Relaxed structures from a DFT study of interstitial H near the interface of Si3N4 on the polar faces of GaN

They can include metastable forms and reference structures, such as a clean host or a free molecule. Learned potentials proposed many of the starting structures, and made any amorphous part.

A periodic cell (Ga75H22N146Si50, charge -1), relaxed in r2SCAN:
293
Lattice="11.4786 0 0 -0.4415 11.4701 0 -0.2932 -0.2245 23.9293" pbc="T T T"
H 7.204 10.242 0.027
N 10.155 1.202 0.446
N 9.13 4.323 0.728
N 6.966 1.92 0.816
N 6.103 4.951 0.779
N -0.094 6.461 0.835
N 4.297 11.051 0.776
N 1.684 0.387 0.855
N 3.83 2.698 0.851
N 0.741 3.534 0.859
N 3.013 5.753 0.897
N 5.237 8.047 0.908
N 2.125 8.796 0.884
N 10.544 9.566 0.86
N 8.276 7.315 0.974
N 7.408 10.361 1.011
Ga 8.717 2.42 1.268
Ga 9.277 10.857 1.255
Ga 3.362 0.865 1.45
Ga 0.397 1.63 1.351
Ga 5.678 3.136 1.424
Ga 4.718 6.233 1.428
Ga 1.721 6.976 1.448
Ga 10.095 7.875 1.441
Ga 0.753 10.136 1.389
Ga 6.526 0.221 1.458
Ga 2.557 4.05 1.49
Ga 10.879 4.742 1.547
Ga 7.823 5.524 1.49
Ga 3.88 9.306 1.495
Ga 6.979 8.583 1.575
N 0.34 1.704 3.345
N 8.771 2.464 3.292
N 9.187 10.913 3.315
N 6.512 0.16 3.413
N 3.464 0.921 3.408
N 5.638 3.23 3.385
N 2.548 3.968 3.433
N 10.934 4.756 3.444
N 7.851 5.51 3.412
N 4.79 6.284 3.4
N 1.666 7.051 3.414
N 10.068 7.799 3.412
N 3.888 9.331 3.42
N 0.814 10.099 3.408
N 6.977 8.58 3.483
Ga 1.669 0.416 3.989
Ga 10.073 1.191 3.991
Ga 6.993 1.956 3.965
Ga 3.885 2.7 4.034
Ga 0.788 3.452 4.036
Ga 9.169 4.216 4.029
Ga 6.078 4.998 4.033
Ga 3.004 5.771 4.008
Ga 2.1 8.838 4.041
Ga 10.51 9.626 3.959
Ga 7.447 10.399 4.01
Ga -0.088 6.556 4.054
Ga 8.32 7.301 4.051
Ga 5.207 8.056 4.063
Ga 4.324 11.125 4.056
N 6.99 1.961 5.941
N 10.513 9.627 5.948
N 1.676 0.438 5.972
N 10.08 1.203 5.969
N 3.889 2.718 5.988
N 0.799 3.479 5.987
N 9.188 4.246 5.974
N 6.095 5.007 5.976
N 3.008 5.775 5.97
N -0.083 6.55 6.001
N 8.315 7.317 5.992
N 5.207 8.07 6.001
N 2.117 8.848 5.993
N 7.435 10.39 5.971
N 4.326 11.135 6.005
Ga 6.543 0.183 6.598
Ga 3.431 0.941 6.623
Ga 0.365 1.701 6.634
Ga 8.746 2.459 6.597
Ga 5.658 3.218 6.596
Ga 2.565 3.995 6.613
Ga 10.963 4.758 6.605
Ga 7.861 5.529 6.582
Ga 4.768 6.277 6.606
Ga 1.697 7.059 6.601
Ga 10.086 7.861 6.599
Ga 6.984 8.605 6.582
Ga 3.879 9.348 6.615
Ga 0.79 10.13 6.614
Ga 9.202 10.887 6.605
N 8.746 2.479 8.549
N 5.655 3.222 8.55
N 7.865 5.549 8.516
N 1.709 7.071 8.543
N 6.984 8.615 8.526
N 6.535 0.181 8.564
N 3.435 0.953 8.58
N 0.378 1.712 8.608
N 2.569 4.002 8.57
N 10.982 4.771 8.557
N 4.778 6.273 8.553
N 10.098 7.891 8.554
N 3.884 9.343 8.554
N 0.807 10.136 8.593
N 9.203 10.897 8.572
Ga 9.193 4.285 9.127
Ga -0.066 6.588 9.131
Ga 8.324 7.342 9.114
Ga 5.225 8.068 9.136
Ga 10.076 1.212 9.195
Ga 6.981 1.965 9.188
Ga 3.888 2.734 9.219
Ga 0.824 3.498 9.244
Ga 6.115 5.002 9.16
Ga 3.004 5.785 9.198
Ga 2.124 8.846 9.21
Ga 7.434 10.386 9.181
Ga 4.308 11.129 9.171
Ga 1.697 0.429 9.28
Ga 10.535 9.668 9.272
N 9.191 4.337 11.049
N 8.339 7.371 11.029
N 10.058 1.242 11.133
N 6.133 4.978 11.111
N 3.001 5.795 11.142
N -0.065 6.631 11.05
N 5.243 8.039 11.069
N 7.427 10.391 11.15
N 4.271 11.09 11.106
N 6.987 1.957 11.156
N 3.89 2.749 11.173
N 0.824 3.523 11.242
N 2.144 8.827 11.162
N 1.711 0.428 11.262
N 10.548 9.741 11.304
Ga 10.955 4.863 11.64
Ga 6.471 0.15 11.7
Ga 8.768 2.563 11.689
Ga 7.865 5.619 11.706
Ga 4.791 6.248 11.699
Ga 10.087 7.897 11.713
Ga 6.996 8.584 11.687
Ga 3.93 9.279 11.729
Ga 0.344 1.709 11.85
Ga 5.661 3.213 11.771
Ga 1.672 7.049 11.796
Ga 3.484 0.957 11.862
Ga 2.6 4.047 11.918
Ga 9.125 10.999 11.859
Ga 0.924 10.101 11.982
H 3.768 1.119 13.438
H 0.191 1.531 13.387
N 6.109 -0.003 13.531
N 8.942 2.966 13.537
N 10.792 5.208 13.567
N 8.078 5.779 13.62
N 5.01 6.108 13.595
N 9.995 7.827 13.61
N 6.99 8.286 13.575
N 1.404 7.143 13.717
N 4.07 8.695 13.709
N 2.956 4.277 13.788
N 9.042 0.012 13.902
N 5.58 3.139 13.858
N 1.566 9.839 13.904
H -0.017 4.547 13.994
H 6.553 3.39 14.074
Si 9.151 4.583 14.07
Si 8.402 7.419 14.131
H 4.279 9.632 14.09
Si -0.216 6.845 14.234
Si 5.504 7.616 14.176
Si 4.56 4.654 14.35
H 0.439 2.685 14.445
Si 2.39 8.362 14.436
H 9.338 10.987 14.465
Si 5.604 1.335 14.555
Si 6.983 11.183 14.581
Si 8.84 1.727 14.691
N 0.545 3.428 15.141
Si 0.871 10.646 15.173
N 7.263 1.377 15.253
Si 2.177 3.911 15.253
N 1.51 0.851 15.454
N 10.657 10.669 15.635
N 9.203 4.346 15.741
N 3.36 2.752 15.847
N 8.476 7.836 15.839
N 4.67 0.492 15.88
N 10.092 1.861 15.888
N 5.72 7.643 15.885
N 6.652 10.184 15.893
N -0.385 6.78 15.977
N 4.72 4.835 16.082
N 2.833 8.088 16.112
Si 10.61 3.477 16.172
Si -0.111 0.824 16.254
Si 3.003 1.191 16.269
H 9.034 5.14 16.341
N 1.974 5.271 16.368
Si 7.06 8.592 16.425
N 1.298 10.085 16.78
Si 9.82 7.582 16.869
Si 4.397 7.94 16.864
Si 5.34 10.909 16.863
Si 4.54 3.34 16.975
H 6.447 2.094 17.053
Si 0.513 5.753 17.102
Si 3.458 5.39 17.195
Si -0.342 10.215 17.266
Si 2.599 9.316 17.424
N 4.327 9.621 17.399
N -0.385 4.224 17.607
N 5.711 2.378 17.704
H 6.878 6.03 17.841
N 2.577 1.368 17.923
N 10.312 8.912 17.885
N -0.14 0.336 17.951
N 6.882 0.147 18.136
N 9.454 6.457 18.102
N 4.041 6.719 18.087
N 7.108 8.777 18.134
N 3.506 4.005 18.196
H 2.095 0.606 18.38
N 0.658 6.778 18.509
H 8.787 2.158 18.715
Si 7.991 5.984 18.806
Si 7.384 10.381 18.853
Si 2.682 2.74 18.96
Si 5.919 1.281 19.131
N 9.714 2.212 19.13
Si 10.124 3.893 19.076
N 2.279 8.981 19.075
Si 10.414 0.665 19.414
N 8.407 4.423 19.367
Si 10.646 6.541 19.358
N 8.983 10.672 19.457
Si 1.875 7.384 19.558
Si 10.113 9.286 19.591
Si 6.556 8.135 19.717
Si 4.349 6.262 19.823
N 5.02 -0.05 19.922
N 1.332 3.077 20.015
N 3.841 2.259 20.109
N 10.989 5.028 20.074
N 5.465 4.883 20.157
N 2.603 5.908 20.219
N 7.591 6.89 20.227
N 4.955 7.903 20.26
N 6.672 9.771 20.3
N -0.017 10.025 20.258
N 6.425 2.461 20.352
Si 7.141 4.017 20.442
N 10.073 7.758 20.41
N 2.154 0.275 20.57
Si 1.728 9.909 20.551
Si 1.151 4.733 20.666
Si 3.787 0.675 20.815
Si 4.912 3.339 20.751
Si 4.855 9.792 20.794
H -0.349 10.762 20.889
N 11.015 0.945 21.149
Si 1.165 1.588 21.083
N 1.395 8.113 21.151
H 0.414 8.041 21.396
Si 8.747 7.368 21.497
N 3.254 9.949 21.617
H 1.965 7.699 21.879
Si 7.31 10.101 21.914
N 8.402 0.291 22.122
N 7.333 4.235 22.19
N 8.191 8.723 22.292
N 4.502 3.642 22.4
N 0.716 4.973 22.391
N 5.599 10.185 22.405
H 7.593 0.822 22.463
N 4.107 0.951 22.489
Si 9.838 1.242 22.515
N 10.13 3.039 22.533
N 9.432 5.965 22.459
N 1.684 2.365 22.551
H 5.515 6.101 22.575
H -0.067 7.585 22.763
Si 8.915 4.323 22.886
Si 5.777 4.697 22.96
Si -0.41 6.2 23.014
Si 4.103 10.836 22.954
Si 3.432 2.405 23.057
Si 0.379 3.41 23.063
H 4.998 7.874 23.818
H 1.86 8.608 23.796
H 7.966 7.232 23.891

A periodic cell (Ga75H22N146Si50, charge -1), relaxed in r2SCAN:
293
Lattice="11.4786 0 0 -0.4415 11.4701 0 -0.2932 -0.2245 23.9293" pbc="T T T"
H 7.222 10.221 0.016
N 10.124 1.16 0.486
N 9.123 4.313 0.728
N 4.26 11.036 0.73
N 1.646 0.364 0.848
N 6.952 1.907 0.811
N 3.811 2.671 0.82
N 6.102 4.938 0.778
N -0.107 6.483 0.815
N 2.1 8.773 0.85
N 10.488 9.55 0.825
N 0.714 3.489 0.901
N 2.992 5.723 0.896
N 5.21 8.027 0.886
N 8.252 7.3 0.976
N 7.375 10.34 1.008
Ga 8.696 2.42 1.269
Ga 9.191 10.905 1.33
Ga 6.48 0.209 1.424
Ga 3.343 0.855 1.415
Ga 0.367 1.605 1.383
Ga 5.654 3.124 1.398
Ga 4.703 6.207 1.407
Ga 1.714 6.955 1.433
Ga 0.792 10.118 1.394
Ga 2.545 4.017 1.478
Ga 10.871 4.741 1.534
Ga 7.807 5.498 1.492
Ga 10.059 7.786 1.47
Ga 3.862 9.293 1.463
Ga 6.94 8.559 1.563
N 8.763 2.45 3.291
N 9.187 10.887 3.312
N 6.5 0.145 3.389
N 3.447 0.902 3.384
N 0.329 1.683 3.361
N 5.625 3.216 3.368
N 2.541 3.95 3.424
N 10.926 4.754 3.435
N 7.847 5.5 3.413
N 4.782 6.272 3.385
N 1.657 7.038 3.402
N 10.061 7.806 3.4
N 3.872 9.321 3.393
N 0.781 10.073 3.373
N 6.963 8.566 3.471
Ga 1.663 0.4 3.986
Ga 10.062 1.187 4.005
Ga 6.978 1.945 3.953
Ga 3.877 2.683 4.024
Ga 0.782 3.445 4.032
Ga 9.165 4.206 4.029
Ga 6.067 4.984 4.025
Ga 2.999 5.754 3.995
Ga 2.093 8.82 4.03
Ga 10.501 9.612 4.007
Ga 7.421 10.383 4.006
Ga 4.313 11.113 4.041
Ga -0.088 6.544 4.054
Ga 8.302 7.29 4.051
Ga 5.189 8.042 4.053
N 6.991 1.953 5.929
N 1.677 0.423 5.962
N 10.078 1.191 5.968
N 3.889 2.707 5.977
N 0.799 3.471 5.98
N 9.192 4.238 5.97
N 6.096 5 5.966
N 3.008 5.769 5.957
N -0.083 6.547 5.994
N 8.319 7.313 5.983
N 5.207 8.066 5.989
N 2.115 8.845 5.976
N 10.514 9.621 5.959
N 7.437 10.385 5.959
N 4.327 11.128 5.988
Ga 6.542 0.179 6.595
Ga 3.434 0.933 6.62
Ga 0.369 1.694 6.634
Ga 8.744 2.454 6.599
Ga 5.659 3.21 6.592
Ga 2.568 3.988 6.608
Ga 10.966 4.751 6.607
Ga 7.862 5.521 6.578
Ga 4.77 6.27 6.601
Ga 1.701 7.055 6.598
Ga 10.087 7.849 6.611
Ga 6.984 8.6 6.581
Ga 3.879 9.345 6.611
Ga 0.798 10.123 6.629
Ga 9.198 10.883 6.62
N 8.759 2.479 8.546
N 5.668 3.22 8.541
N 7.879 5.549 8.507
N 4.792 6.274 8.543
N 1.723 7.074 8.534
N 7 8.618 8.52
N 3.894 9.345 8.547
N 6.545 0.182 8.554
N 3.445 0.95 8.572
N 0.391 1.709 8.601
N 2.581 4.001 8.561
N 10.996 4.771 8.554
N 10.113 7.89 8.554
N 0.817 10.133 8.593
N 9.213 10.896 8.575
Ga 9.207 4.286 9.133
Ga -0.047 6.586 9.136
Ga 8.339 7.34 9.116
Ga 5.238 8.071 9.131
Ga 10.09 1.214 9.203
Ga 6.995 1.964 9.191
Ga 3.901 2.733 9.218
Ga 0.84 3.496 9.248
Ga 6.13 5.001 9.158
Ga 3.018 5.786 9.195
Ga 2.137 8.846 9.22
Ga 7.443 10.391 9.189
Ga 4.32 11.131 9.176
Ga 1.71 0.427 9.286
Ga 10.547 9.669 9.288
N -0.032 6.634 11.05
N 8.372 7.374 11.023
N 10.083 1.246 11.137
N 9.217 4.344 11.05
N 6.16 4.983 11.101
N 3.026 5.803 11.131
N 5.272 8.054 11.058
N 4.293 11.1 11.107
N 7.013 1.962 11.151
N 3.912 2.752 11.163
N 0.85 3.524 11.24
N 2.165 8.837 11.169
N 7.443 10.409 11.152
N 1.729 0.427 11.254
N 10.569 9.746 11.311
Ga 10.985 4.868 11.648
Ga 6.485 0.165 11.723
Ga 8.793 2.569 11.697
Ga 7.889 5.627 11.716
Ga 4.818 6.262 11.684
Ga 10.121 7.896 11.721
Ga 7.032 8.594 11.676
Ga 3.955 9.289 11.732
Ga 5.684 3.215 11.768
Ga 1.703 7.055 11.809
Ga 3.497 0.964 11.871
Ga 0.371 1.71 11.859
Ga 2.631 4.055 11.922
Ga 9.145 11.007 11.873
Ga 0.948 10.109 12.01
H 3.725 1.116 13.441
H 0.248 1.515 13.396
N 8.996 2.973 13.538
N 6.114 0.035 13.557
N 10.844 5.214 13.569
N 8.129 5.797 13.625
N 5.064 6.142 13.565
N 10.056 7.831 13.614
N 7.057 8.313 13.556
N 1.452 7.164 13.726
N 4.113 8.724 13.699
N 5.623 3.152 13.825
N 3.008 4.313 13.776
N 9.068 0.024 13.913
N 1.6 9.866 13.935
H 6.599 3.388 14.041
H 0.031 4.545 13.998
Si 9.201 4.595 14.071
Si 8.462 7.442 14.137
Si 5.564 7.65 14.146
H 4.322 9.662 14.079
Si 4.625 4.678 14.319
Si -0.162 6.847 14.256
Si 2.435 8.388 14.449
H 0.532 2.679 14.466
H 9.355 10.99 14.476
Si 5.613 1.368 14.605
Si 7 11.223 14.594
Si 8.884 1.746 14.708
N 0.617 3.447 15.136
Si 0.94 10.665 15.236
N 7.299 1.414 15.26
Si 2.253 3.94 15.259
N 1.541 0.867 15.549
N 9.261 4.338 15.732
N 10.714 10.657 15.689
N 3.455 2.774 15.805
N 5.797 7.716 15.835
N 8.556 7.885 15.841
N 4.69 0.514 15.943
N 10.147 1.85 15.9
N 6.689 10.231 15.911
N 4.827 4.849 16.023
N -0.33 6.761 15.998
N 2.897 8.116 16.117
Si 10.673 3.466 16.157
Si -0.076 0.811 16.327
Si 2.987 1.3 16.405
H 9.098 5.119 16.353
N 2.054 5.281 16.392
Si 7.134 8.64 16.41
Si 4.484 8.002 16.824
N 1.363 10.089 16.845
Si 9.881 7.572 16.899
Si 5.365 10.931 16.895
H 6.5 2.068 17.036
Si 4.618 3.368 16.964
Si 0.566 5.702 17.128
Si 3.6 5.45 17.154
Si -0.287 10.19 17.308
Si 2.636 9.279 17.503
N 4.365 9.637 17.459
N -0.373 4.178 17.616
N 5.779 2.378 17.691
H 6.862 6.112 17.797
N -0.117 0.293 18.027
N 2.449 1.724 17.973
N 4.282 6.77 17.984
N 10.423 8.874 17.962
N 9.448 6.43 18.086
N 7.192 8.819 18.119
N 6.952 0.161 18.168
N 3.68 4.097 18.163
H 1.897 1.006 18.424
N 0.657 6.643 18.561
H 8.687 2.011 18.753
Si 7.964 5.974 18.761
Si 7.474 10.398 18.865
Si 10.007 3.812 19.014
Si 5.964 1.291 19.113
Si 2.538 3.18 19.111
N 9.615 2.133 19.15
N 8.284 4.362 19.235
N 2.23 8.93 19.166
Si 10.619 6.46 19.375
Si 10.417 0.645 19.474
N 9.072 10.608 19.523
Si 4.536 6.369 19.708
Si 1.799 7.315 19.657
Si 6.628 8.195 19.676
Si 10.22 9.223 19.686
N 4.967 -0.002 19.885
N 0.927 2.812 19.992
N 2.268 4.798 20.122
N 10.709 4.928 20.111
N 2.914 6.076 20.13
N 3.648 2.426 20.206
N 5.519 4.933 20.175
N 7.579 6.891 20.202
N 5.024 7.994 20.19
N 6.697 9.824 20.285
N 6.32 2.472 20.355
Si 7.09 4.009 20.399
N 10.043 7.686 20.408
N 2.149 0.28 20.504
Si 1.783 10.026 20.517
N 0.073 9.801 20.606
Si 3.748 0.824 20.717
Si 4.836 3.428 20.746
Si 0.752 4.412 20.72
Si 4.827 9.768 20.742
H 1.035 7.505 20.896
Si 1.084 1.503 21.093
N 10.97 0.79 21.241
H -0.299 10.573 21.173
Si 8.726 7.351 21.483
N 3.185 9.81 21.612
Si 7.277 10.099 21.904
N 8.338 0.278 22.165
N 7.339 4.207 22.166
N 8.22 8.744 22.297
N 4.056 0.925 22.425
N 4.51 3.652 22.429
N 0.545 4.864 22.433
N 5.546 10.158 22.363
H 7.527 0.818 22.484
Si 9.79 1.185 22.532
N 9.389 5.982 22.497
N 1.641 2.311 22.558
N 10.08 2.956 22.566
H 5.563 6.108 22.593
H 0.104 7.502 22.555
Si 8.903 4.303 22.873
Si 5.793 4.691 22.948
Si 4.039 10.806 22.89
Si 3.406 2.399 23.007
Si -0.422 6.195 22.974
Si 0.323 3.319 23.11
H 10.117 9.273 23.733
H 4.968 7.85 23.796
H 1.85 8.544 23.758
H 7.957 7.186 23.889

A periodic cell (Ga75H22N146Si50, charge -1), relaxed in r2SCAN:
293
Lattice="11.4786 0 0 -0.4415 11.4701 0 -0.2932 -0.2245 23.9293" pbc="T T T"
H 7.353 10.395 0.096
N 9.991 1.215 0.841
N 3.8 2.674 0.828
N 9.123 4.332 0.763
N 6.08 4.941 0.789
N -0.067 6.473 0.768
N 4.253 11.039 0.767
N 6.908 1.935 0.869
N 0.745 3.478 0.856
N 2.996 5.741 0.918
N 5.204 8.037 0.919
N 2.093 8.803 0.948
N 10.463 9.586 0.91
N 1.635 0.387 0.957
N 8.25 7.311 0.964
N 7.37 10.365 1.103
Ga 0.329 1.626 1.429
Ga 8.637 2.456 1.383
Ga 5.62 3.137 1.446
Ga 4.698 6.222 1.434
Ga 10.074 7.779 1.438
Ga 6.472 0.233 1.481
Ga 3.333 0.863 1.468
Ga 2.524 4.027 1.47
Ga 10.895 4.725 1.505
Ga 7.806 5.515 1.491
Ga 1.712 6.971 1.463
Ga 3.855 9.302 1.513
Ga 0.77 10.139 1.459
Ga 9.171 10.924 1.515
Ga 6.942 8.575 1.572
N 6.482 0.159 3.446
N 3.442 0.915 3.432
N 0.314 1.704 3.423
N 8.712 2.482 3.402
N 5.597 3.235 3.409
N 2.526 3.96 3.431
N 10.918 4.758 3.425
N 7.828 5.519 3.42
N 4.771 6.282 3.41
N 1.648 7.041 3.434
N 10.056 7.801 3.393
N 3.865 9.331 3.44
N 0.764 10.081 3.439
N 6.952 8.576 3.489
N 9.169 10.881 3.457
Ga 1.644 0.416 4.01
Ga 10.04 1.214 4.047
Ga 6.944 1.962 4.011
Ga 9.153 4.236 4.049
Ga 6.058 4.999 4.044
Ga 2.988 5.757 4.007
Ga 3.852 2.7 4.053
Ga 0.769 3.461 4.05
Ga -0.103 6.541 4.056
Ga 8.296 7.302 4.051
Ga 5.183 8.049 4.072
Ga 2.081 8.825 4.055
Ga 10.492 9.596 4.055
Ga 7.393 10.385 4.061
Ga 4.298 11.122 4.081
N 1.659 0.429 5.994
N 10.057 1.201 6.015
N 6.958 1.958 5.982
N 3.866 2.715 6.007
N 0.782 3.483 6.005
N 9.176 4.257 5.997
N 6.08 5.006 5.989
N 2.994 5.77 5.975
N -0.102 6.549 6.005
N 8.303 7.32 5.994
N 5.193 8.067 6.011
N 2.101 8.846 6.005
N 10.499 9.614 6.005
N 7.408 10.385 6.01
N 4.305 11.131 6.028
Ga 6.517 0.181 6.628
Ga 3.413 0.938 6.638
Ga 0.351 1.702 6.645
Ga 8.722 2.468 6.61
Ga 5.634 3.221 6.614
Ga 2.548 3.995 6.624
Ga 10.949 4.758 6.62
Ga 7.844 5.533 6.591
Ga 4.752 6.274 6.612
Ga 1.682 7.053 6.6
Ga 10.068 7.844 6.628
Ga 6.966 8.597 6.599
Ga 3.865 9.343 6.625
Ga 0.783 10.126 6.642
Ga 9.179 10.886 6.632
N 7.852 5.554 8.525
N 1.698 7.066 8.542
N 6.976 8.61 8.54
N 6.521 0.177 8.587
N 3.426 0.951 8.593
N 0.37 1.711 8.618
N 8.732 2.483 8.563
N 5.643 3.225 8.565
N 2.56 4.001 8.581
N 10.973 4.771 8.57
N 4.77 6.274 8.56
N 10.085 7.884 8.575
N 3.878 9.341 8.563
N 0.8 10.134 8.612
N 9.189 10.893 8.591
Ga 9.181 4.29 9.129
Ga -0.072 6.584 9.138
Ga 8.311 7.339 9.132
Ga 5.218 8.067 9.143
Ga 10.065 1.214 9.195
Ga 6.968 1.964 9.193
Ga 3.879 2.731 9.224
Ga 0.816 3.496 9.248
Ga 6.106 5.003 9.168
Ga 2.997 5.785 9.196
Ga 2.12 8.839 9.207
Ga 7.422 10.381 9.194
Ga 4.295 11.126 9.183
Ga 1.689 0.432 9.289
Ga 10.525 9.666 9.28
N 9.186 4.345 11.047
N 8.333 7.371 11.045
N 10.051 1.242 11.13
N 6.132 4.98 11.118
N 3.005 5.797 11.138
N -0.067 6.631 11.054
N 5.247 8.042 11.076
N 4.265 11.088 11.118
N 6.979 1.953 11.158
N 3.891 2.744 11.174
N 0.824 3.522 11.245
N 2.149 8.819 11.152
N 7.42 10.387 11.158
N 1.71 0.432 11.268
N 10.547 9.741 11.303
Ga 10.952 4.86 11.634
Ga 6.468 0.148 11.704
Ga 8.76 2.567 11.67
Ga 7.862 5.619 11.72
Ga 4.792 6.255 11.697
Ga 10.083 7.898 11.71
Ga 6.995 8.585 11.705
Ga 3.929 9.278 11.729
Ga 0.336 1.708 11.845
Ga 5.66 3.212 11.769
Ga 1.674 7.046 11.784
Ga 3.483 0.957 11.872
Ga 2.608 4.047 11.9
Ga 9.121 10.998 11.855
Ga 0.928 10.097 11.955
H 3.788 1.131 13.443
H 0.162 1.534 13.378
N 6.112 -0.01 13.537
N 8.916 2.975 13.512
N 10.795 5.203 13.557
N 8.084 5.784 13.638
N 5.034 6.122 13.589
N 10.002 7.829 13.605
N 7.003 8.296 13.603
N 1.414 7.142 13.703
N 4.096 8.685 13.715
N 2.999 4.277 13.758
N 1.641 9.84 13.84
N 9.04 -0.005 13.872
N 5.616 3.149 13.857
H 6.597 3.392 14.046
H -0.007 4.548 13.98
Si 9.155 4.578 14.069
Si 8.418 7.423 14.147
H 4.293 9.631 14.082
Si -0.21 6.842 14.209
Si 5.521 7.619 14.192
Si 4.597 4.663 14.331
H 0.466 2.702 14.384
Si 2.405 8.362 14.405
H 9.363 10.981 14.414
Si 5.635 1.339 14.559
Si 8.85 1.716 14.641
Si 6.992 11.166 14.578
N 0.587 3.417 15.106
Si 0.961 10.664 15.094
N 7.291 1.366 15.243
Si 2.22 3.895 15.21
N 1.594 0.869 15.359
N 10.735 10.652 15.471
N 9.223 4.318 15.737
N 10.141 1.844 15.771
N 3.455 2.787 15.819
N 4.71 0.507 15.893
N -0.373 6.763 15.936
N 5.715 7.649 15.924
N 8.496 7.837 15.859
N 6.661 10.181 15.904
Si -0.056 0.816 16.101
Si 10.639 3.444 16.14
N 4.774 4.901 16.068
N 2.818 8.131 16.096
Si 3.056 1.227 16.229
H 9.08 5.118 16.339
N 2.012 5.253 16.304
Si 7.081 8.597 16.451
N 1.328 10.137 16.73
Si 4.364 8.009 16.832
Si 4.649 3.386 16.944
Si 9.868 7.579 16.869
Si 5.379 10.934 16.892
H 6.552 2.12 17.042
Si 0.531 5.706 17.018
Si 3.473 5.389 17.141
Si -0.343 10.218 17.128
Si 2.586 9.379 17.434
N 4.316 9.655 17.42
N -0.33 4.214 17.553
N 5.816 2.423 17.681
N -0.13 0.326 17.762
N 2.566 1.447 17.854
H 6.966 6.043 17.861
N 10.414 8.918 17.859
N 9.546 6.449 18.102
N 3.8 6.797 18.122
N 7.138 8.794 18.149
N 6.904 0.153 18.162
N 3.625 4.055 18.172
H 1.98 0.737 18.271
N 0.771 6.718 18.396
H 8.722 2.261 18.464
N 9.669 2.26 18.826
Si 8.081 6.007 18.832
Si 2.83 2.774 18.913
Si 7.45 10.402 18.89
Si 10.167 3.905 19.022
Si 2.234 7.22 19.08
N 2.241 8.946 19.106
Si 10.452 0.774 19.195
Si 5.925 1.321 19.151
Si 10.778 6.557 19.344
N 8.49 4.462 19.412
N 9.081 10.7 19.384
Si 10.23 9.331 19.6
Si 6.64 8.143 19.72
N 4.122 2.194 19.913
N 5.105 -0.133 19.959
N 1.632 3.189 20.036
N -0.376 5.018 20.026
Si 4.414 6.251 19.996
N 5.512 4.897 20.19
N 7.652 6.898 20.243
N 5.022 7.888 20.237
N 2.634 6.051 20.318
N 10.119 7.777 20.343
N 6.752 9.752 20.342
N 2.302 0.34 20.41
N 6.552 2.471 20.375
Si 7.268 4.01 20.501
N 0.087 9.941 20.501
Si 1.804 10.076 20.46
N -0.265 1.095 20.614
Si 1.239 4.752 20.705
Si 3.901 0.694 20.761
Si 5.027 3.324 20.754
Si 4.865 9.715 20.802
Si 1.237 1.638 20.913
H -0.236 10.876 20.858
Si 8.845 7.349 21.493
N 3.176 9.804 21.595
H 0.198 8.325 21.916
Si 7.308 10.019 21.995
H 1.569 7.368 22.062
N 7.381 4.285 22.229
N 8.274 8.673 22.35
N 8.371 0.128 22.379
N 4.133 0.897 22.448
N 4.524 3.58 22.376
N 0.797 4.826 22.401
N 9.562 5.972 22.43
N 0.617 7.523 22.369
N 5.538 10.032 22.423
H 7.586 0.768 22.518
N 1.698 2.25 22.498
N 10.144 2.988 22.604
H 5.466 6.064 22.588
Si 9.995 0.804 22.888
Si 9.005 4.286 22.908
Si -0.233 6.15 22.915
Si 4.056 10.756 22.941
Si 3.405 2.343 23.031
Si 0.344 3.26 23.03
Si 5.788 4.669 22.972
H 4.958 7.882 23.83
H 10.089 9.414 23.818
H 7.946 7.238 23.878
H 1.752 8.543 23.857
